Relaxed point defects in Mg2Sc2Zr6C3N7 (Cmmm)

Each is one defect in a periodic cell, named by the atoms that it adds and removes. Nearby atoms may have rearranged, and its site needn't be the most stable one. Unless it was free, the lattice is the bulk crystal's, which may come from another functional.

Cu in place of one Mg atom (C15CuMg9N35Sc10Zr30), relaxed in LDA:
100
Lattice="-4.5179 0 9.002 9.0358 0 4.501 6.7769 11.3101 4.501" pbc="T T T"
Zr 0.004 0.008 2.221
C 2.259 0.003 2.241
Zr 2.245 2.274 2.209
Zr -2.255 0.005 4.499
Zr 2.258 0.005 4.494
Zr 6.805 0 4.499
N 2.266 2.238 4.5
N 6.708 2.239 4.499
Mg -0.002 2.291 4.509
Mg 4.506 2.292 4.495
Sc 2.261 4.518 4.497
N 4.511 4.54 4.499
Sc 6.765 4.536 4.501
Sc 4.516 6.784 4.499
N 6.771 6.778 4.5
Mg 6.781 9.002 4.498
N 6.784 11.19 4.495
Cu 8.745 2.634 4.698
C 6.785 0.003 6.745
N 0.01 2.241 6.74
Zr 2.26 2.272 6.748
Zr 6.79 2.274 6.742
Zr 9.037 4.491 6.749
C 11.293 4.509 6.744
Zr 11.298 6.813 6.75
Zr 9.039 9.032 6.747
N 11.298 9.062 6.75
C -2.259 0.001 6.753
Zr 0.002 -0.001 6.752
N 4.516 2.243 6.754
N 9.04 2.243 6.805
C 2.26 4.511 6.75
Zr 4.518 4.491 6.754
C 6.776 4.515 6.754
Zr 2.26 6.811 6.751
C 4.519 6.796 6.751
Zr 6.778 6.816 6.756
C 9.038 6.803 6.757
Zr 4.522 9.031 6.752
N 6.779 9.056 6.76
Zr -2.272 0.01 8.998
N -2.153 2.226 8.997
N 2.255 2.237 8.995
N 6.783 2.236 8.997
Mg 0.023 2.287 9.003
Mg 4.524 2.288 8.988
N 0.01 4.54 9.002
Sc 2.263 4.518 9.002
N 4.52 4.541 8.996
Sc 6.775 4.515 9.005
N 9.036 4.54 9.007
N 2.263 6.768 9
Sc 4.52 6.774 9.004
N 6.778 6.767 9.004
Sc 9.038 6.778 9.001
N 11.294 6.769 9
Mg 6.779 9.019 8.999
Mg 11.299 9.018 8.999
N 4.522 9.069 8.998
N 9.038 9.069 9.001
N 13.544 9.06 9
N 6.78 11.301 9.001
N 11.294 11.301 8.999
N 4.525 2.234 11.162
Zr 0.003 4.485 11.248
Zr 2.261 6.813 11.247
C 4.52 6.797 11.247
Zr 9.038 9.031 11.248
N 2.262 9.052 11.24
N 6.781 9.06 11.249
N 11.297 9.061 11.25
C 9.04 11.307 11.249
Zr 11.299 11.308 11.246
Zr 0.006 0.005 11.251
C 2.269 0.002 11.256
Zr 4.523 0.014 11.271
N 0.007 2.242 11.254
Zr 2.287 2.272 11.274
Zr 6.757 2.269 11.281
C 2.263 4.509 11.256
Zr 4.518 4.473 11.271
C 6.774 4.505 11.259
Zr 9.037 4.487 11.251
C 0.001 6.794 11.251
Zr 6.778 6.81 11.253
C 9.037 6.794 11.252
Zr 4.519 9.029 11.252
Sc 6.775 4.511 13.502
N 4.52 4.614 13.5
Sc 4.52 6.784 13.503
N 6.785 6.771 13.502
Sc 9.036 6.779 13.501
Mg 6.78 9.018 13.502
Mg 11.299 9.018 13.503
N 4.533 9.061 13.5
N 9.041 9.065 13.501
N 6.792 11.292 13.5
Zr 9.042 11.309 13.502
N 11.299 11.294 13.493
Zr 9.041 9.032 15.752

Cu in place of one Sc atom (C15CuMg10N35Sc9Zr30), relaxed in LDA:
100
Lattice="-4.5179 0 9.002 9.0358 0 4.501 6.7769 11.3101 4.501" pbc="T T T"
Zr 0.001 0.003 2.254
C 2.261 0.011 2.253
Zr 2.259 2.284 2.266
Zr 6.774 0.002 4.501
N 9.03 0.019 4.503
N 2.259 2.243 4.498
N 6.764 2.238 4.504
Mg 0.001 2.307 4.495
Mg 4.516 2.299 4.503
Sc 2.25 4.541 4.494
N 4.506 4.532 4.502
Sc 6.774 4.521 4.505
Sc 4.483 6.783 4.496
N 6.671 6.776 4.507
Mg 6.779 9.021 4.502
C -2.255 0.012 6.75
N 0.005 2.251 6.746
Zr 2.263 2.277 6.75
C 6.781 4.522 6.74
Zr 9.035 4.503 6.698
C 11.293 4.523 6.737
Zr 6.782 6.816 6.69
C 9.037 6.793 6.699
Zr 11.287 6.818 6.684
Zr 9.035 9.029 6.679
N 6.783 9.062 6.727
N 11.291 9.064 6.725
Zr 0.005 0.005 6.752
C 2.262 0.002 6.75
C 6.778 0.001 6.755
N 4.52 2.247 6.756
N 9.036 2.242 6.764
Zr 6.777 2.275 6.76
C 2.262 4.518 6.752
Zr 4.517 4.496 6.758
Zr 2.262 6.817 6.754
C 4.513 6.799 6.768
Zr 4.516 9.033 6.751
Zr -2.254 0.048 9.002
N 0.013 0.018 9.002
Zr 2.263 0.002 9.003
N 2.268 2.247 9.004
N 6.78 2.245 9.005
N -2.245 2.256 9.002
Mg 0.01 2.306 9.002
Mg 4.523 2.306 9.009
N 0.018 4.533 9.003
Sc 2.275 4.535 9.012
N 4.525 4.544 9.005
N 9.035 4.545 9
Sc 6.779 4.552 9.001
N 2.272 6.776 9.009
Sc 4.535 6.783 9.028
N 6.779 6.775 9.004
Sc 9.024 6.784 8.977
N 11.288 6.775 8.994
Mg 6.78 8.995 9.003
Mg 11.284 9.006 8.987
N 4.525 9.068 9.016
N 9.034 9.068 8.99
N 13.539 9.073 9.003
Zr 4.523 11.287 9.008
N 6.779 11.3 9.004
Zr 9.037 11.291 8.998
N 11.292 11.306 9
N 4.521 2.243 11.244
Zr 6.781 2.285 11.235
Zr 9.043 4.499 11.246
C 9.046 6.8 11.237
Zr 0.002 0.007 11.251
C 2.261 0.003 11.254
Zr 4.522 0.007 11.252
N 0.003 2.249 11.255
Zr 2.262 2.277 11.253
Zr 0.003 4.499 11.253
C 2.266 4.521 11.27
Zr 4.522 4.503 11.308
C 6.778 4.524 11.265
C 0.003 6.799 11.254
Zr 2.273 6.814 11.322
C 4.522 6.794 11.306
Zr 6.777 6.819 11.315
Zr 4.523 9.029 11.328
Zr 9.044 9.034 11.253
N 2.268 9.063 11.28
N 6.777 9.063 11.279
N 11.297 9.065 11.253
Zr 11.297 11.308 11.255
Mg 4.516 2.272 13.505
N 4.519 4.424 13.504
Sc 6.782 4.529 13.502
Cu 4.506 6.661 13.505
N 6.891 6.776 13.498
Sc 9.077 6.783 13.51
Mg 6.78 9.02 13.503
Mg 11.311 9.005 13.519
N 9.056 9.075 13.504
N 4.522 9.201 13.504
N 11.302 11.305 13.506
Zr 9.039 9.037 15.754

Cu in place of one Zr atom (C15CuMg10N35Sc10Zr29), relaxed in LDA:
100
Lattice="-4.5179 0 9.002 9.0358 0 4.501 6.7769 11.3101 4.501" pbc="T T T"
Zr 4.512 0.024 2.255
Zr 2.161 2.296 2.253
Zr 2.254 0 4.504
N 4.519 0.007 4.502
Zr 6.781 0.001 4.501
N 2.231 2.244 4.5
N 6.805 2.246 4.502
Mg 0.001 2.336 4.476
Mg 4.516 2.309 4.502
Sc 2.188 4.523 4.498
N 4.518 4.536 4.501
Sc 6.844 4.521 4.506
Sc 4.517 6.767 4.5
N 6.791 6.76 4.5
Mg 6.78 9.005 4.498
Zr 4.525 0.019 6.749
N 4.537 2.249 6.748
Zr 6.873 2.29 6.748
Zr 4.548 4.485 6.737
C 6.827 4.526 6.746
Cu 9.035 4.813 6.702
C 4.527 6.794 6.747
Zr 6.797 6.793 6.748
Zr 4.514 9.022 6.748
C -2.259 0.003 6.751
Zr -0.001 0.003 6.752
C 2.263 0.004 6.753
C 6.78 0.001 6.75
N 9.036 2.118 6.752
N 0.002 2.239 6.777
Zr 2.257 2.275 6.761
C 2.288 4.509 6.762
C 11.244 4.525 6.754
Zr 2.262 6.812 6.759
C 9.036 6.846 6.75
Zr 11.276 6.798 6.755
N 6.774 9.045 6.751
Zr 9.047 9.019 6.754
N 11.295 9.066 6.755
Zr 6.775 11.27 6.751
C 9.033 11.306 6.753
N -0.003 0 9.006
Zr 2.258 0 9.004
N -2.288 2.244 9.011
N 2.259 2.238 9.002
N 6.805 2.246 8.997
Mg -0.019 2.301 9.021
Mg 4.537 2.302 8.986
N -0.004 4.541 9.021
Sc 2.259 4.523 9.004
N 4.523 4.54 8.987
Sc 6.859 4.521 8.986
Sc 9.039 6.741 9.005
N 2.258 6.767 9.001
Sc 4.528 6.77 8.996
N 6.795 6.758 8.999
N 11.28 6.757 9
Mg 6.783 9.005 9.002
Mg 11.29 9.012 9.003
N 4.52 9.065 9
N 9.04 9.078 9.009
N 13.549 9.062 9.001
Zr 4.525 11.304 8.998
N 6.777 11.283 9.013
N 9.042 4.546 9.142
N 4.516 2.24 11.23
Zr 2.265 2.275 11.249
C 2.23 4.508 11.243
Zr 4.525 4.488 11.227
Zr 2.253 6.816 11.245
C 4.517 6.8 11.238
N 2.256 9.057 11.248
C 2.254 0.003 11.253
Zr 4.519 0.001 11.253
N -0.021 2.249 11.258
Zr 6.777 2.272 11.25
Zr -0.029 4.488 11.267
C 6.776 4.505 11.254
Zr 9.029 4.485 11.283
C -0.009 6.796 11.257
Zr 6.778 6.816 11.254
C 9.039 6.801 11.268
Zr 4.519 9.029 11.252
Zr 9.038 9.031 11.251
N 6.778 9.055 11.257
N 11.298 9.06 11.251
N 4.512 4.547 13.377
Mg 4.518 2.332 13.528
Sc 6.699 4.524 13.519
Sc 4.515 6.751 13.498
N 6.76 6.76 13.509
Sc 9.026 6.773 13.51
Mg 6.772 9.014 13.508
Mg 11.295 9.014 13.502
N 4.519 9.076 13.497
N 9.032 9.07 13.505
N 2.257 11.283 13.492
Zr 4.512 11.305 13.504
N 11.298 11.307 13.499
Zr 9.025 9.032 15.757

Cu in place of one C atom (C14CuMg10N35Sc10Zr30), relaxed in LDA:
100
Lattice="-4.5179 0 9.002 9.0358 0 4.501 6.7769 11.3101 4.501" pbc="T T T"
Zr 2.309 2.257 2.25
N -0.001 0.014 4.502
Zr 2.264 0.018 4.514
N 4.52 0.013 4.504
Zr 6.777 0 4.501
N 2.262 2.25 4.503
N 6.778 2.245 4.502
Mg 0.001 2.271 4.532
Mg 4.522 2.3 4.504
Sc 2.255 4.531 4.494
N 4.521 4.531 4.502
Sc 6.785 4.532 4.511
Sc 4.52 6.791 4.502
N 6.78 6.779 4.506
Mg 6.792 9.013 4.512
Zr 4.505 4.486 6.746
Zr 11.458 6.826 6.748
Zr 4.486 9.062 6.75
C -2.254 0.002 6.753
C 2.256 0.002 6.752
Zr 4.517 0 6.753
N 9.039 2.217 6.753
N -0.001 2.25 6.752
Zr 2.263 2.276 6.751
N 4.513 2.252 6.754
Zr 6.729 2.253 6.755
Zr 9.038 4.28 6.753
C 2.255 4.52 6.753
C 6.781 4.52 6.753
C 11.297 4.525 6.751
Cu 9.038 6.722 6.752
Zr 2.258 6.812 6.767
C 4.504 6.797 6.751
Zr 6.619 6.829 6.757
N 6.778 9.061 6.754
N 11.303 9.067 6.75
Zr 9.043 9.174 6.752
Zr 6.765 11.308 6.753
C 9.041 11.306 6.752
Zr -2.256 0.019 8.99
N 0.006 0.014 9.002
Zr 2.262 0.011 9.002
N 4.519 0.01 9.003
Zr 6.777 0.004 9.005
N 6.775 2.246 9.001
N -2.254 2.251 9.002
Mg 0.007 2.296 8.995
N 2.263 2.251 9.004
Mg 4.517 2.295 9.007
N 0.008 4.533 8.998
Sc 2.262 4.514 9.002
N 4.516 4.533 9.008
Sc 6.784 4.531 8.994
N 9.037 4.537 8.989
N 2.261 6.783 9.003
Sc 4.497 6.791 9.007
N 6.778 6.779 8.998
N 11.296 6.781 8.999
Mg 6.79 9.014 8.995
Mg 11.285 9.013 8.989
N 4.512 9.071 9.002
N 9.039 9.067 9.003
N 13.556 9.074 9.003
Sc 9.041 6.783 9.138
Zr 4.52 4.487 11.229
Zr 2.264 6.811 11.239
C 4.526 6.8 11.24
Zr 4.521 9.05 11.235
Zr 0.019 0.016 11.252
C 2.264 0.002 11.255
Zr 4.52 0.006 11.251
N 0.009 2.257 11.253
Zr 2.261 2.275 11.257
N 4.526 2.251 11.252
Zr 6.78 2.279 11.251
Zr 0.018 4.484 11.259
C 2.268 4.522 11.253
C 6.78 4.519 11.253
Zr 9.038 4.489 11.278
C 0.019 6.8 11.255
Zr 6.78 6.814 11.255
C 9.033 6.8 11.267
N 2.269 9.071 11.25
N 6.779 9.075 11.254
Zr 9.039 9.051 11.274
N 11.289 9.068 11.257
Zr 6.781 11.308 11.256
C 13.553 11.307 11.252
Sc 4.518 6.781 13.369
N 4.521 0.015 13.502
Mg 4.518 2.272 13.475
N 4.521 4.537 13.516
Sc 6.774 4.529 13.512
N 6.78 6.78 13.507
Sc 9.061 6.791 13.5
Mg 6.77 9.015 13.514
Mg 11.296 9.027 13.505
N 4.522 9.067 13.503
N 9.046 9.072 13.505
Zr 9.069 9.063 15.755

Cu in place of one N atom (C15CuMg10N34Sc10Zr30), relaxed in LDA:
100
Lattice="-4.5179 0 9.002 9.0358 0 4.501 6.7769 11.3101 4.501" pbc="T T T"
C 2.259 0.001 2.253
Zr 4.518 0.002 2.252
Zr 2.26 2.276 2.251
N -0.001 0 4.502
Zr 2.26 0.005 4.506
N 4.518 0 4.502
Mg 0.002 2.248 4.534
N 2.26 2.25 4.504
Mg 4.497 2.268 4.501
N 6.772 2.255 4.5
Sc 2.291 4.523 4.523
N 4.492 4.525 4.498
Sc 6.571 4.511 4.502
Sc 4.497 6.824 4.499
N 6.78 6.787 4.5
Mg 6.761 9.031 4.5
N 6.777 11.288 4.5
Zr 6.776 2.277 6.748
C 6.784 4.517 6.748
C 4.518 6.796 6.749
Zr 6.785 6.798 6.745
Zr 11.287 6.798 6.746
Zr 4.52 9.041 6.75
C -2.259 0.001 6.751
C 2.259 0.001 6.752
C 6.777 0.001 6.75
N 0 2.242 6.75
N 4.518 2.242 6.753
N 9.037 2.246 6.764
Zr 2.259 2.271 6.753
C 2.259 4.52 6.752
Zr 4.502 4.505 6.754
C 11.289 4.517 6.752
Zr 2.259 6.815 6.752
C 9.037 6.789 6.753
Zr 9.041 9.05 6.79
N 6.778 9.071 6.755
N 11.295 9.07 6.754
Zr 6.777 11.293 6.766
Zr 9.041 4.477 6.987
N -0.001 -0.001 9.002
Zr 2.259 0 9.001
N 4.518 -0.001 9.001
Zr 6.777 0.01 8.998
N 2.259 2.249 9
Mg 4.516 2.247 8.968
N -2.255 2.257 9.003
Mg 0.022 2.268 9.002
N 6.777 2.251 9.001
N 0.026 4.525 9.006
Sc 2.227 4.523 8.979
N 4.521 4.533 8.965
Sc 6.777 4.527 9.002
N 9.033 4.531 9.039
N 2.257 6.787 8.999
Sc 4.52 6.831 8.98
N 6.777 6.784 9.002
Sc 9.034 6.832 9.025
N 11.296 6.787 9.005
Mg 6.778 9.009 9.005
Mg 11.295 9.013 9.003
N 4.519 9.061 8.999
N 9.037 9.061 9.005
N 13.552 9.063 9
Zr 13.538 11.295 9.002
Zr 4.512 4.477 11.016
N 4.517 2.245 11.239
Zr 9.051 4.505 11.249
Zr 4.521 9.05 11.214
N 2.259 9.071 11.247
C 2.259 0 11.252
N 0 2.241 11.253
Zr 2.258 2.275 11.253
Zr 6.775 2.277 11.254
Zr 0 4.507 11.253
C 2.264 4.517 11.253
C 6.77 4.517 11.256
C 0 6.793 11.252
Zr 2.266 6.8 11.258
C 4.517 6.789 11.251
Zr 6.77 6.797 11.26
C 9.036 6.796 11.254
Zr 9.031 9.042 11.259
N 6.776 9.071 11.251
N 11.295 9.071 11.254
Zr 6.777 11.307 11.253
Zr 11.294 11.303 11.25
Mg 4.517 2.086 13.502
Cu 4.518 4.527 13.503
Sc 6.983 4.511 13.502
N 6.773 6.784 13.503
Sc 9.057 6.822 13.505
Sc 4.518 6.998 13.503
Mg 6.794 9.028 13.504
Mg 11.292 9.014 13.499
N 4.52 9.086 13.503
N 9.034 9.062 13.505
Zr 4.532 11.302 13.503
Zr 9.031 9.036 15.749
Zr 11.294 11.291 15.739
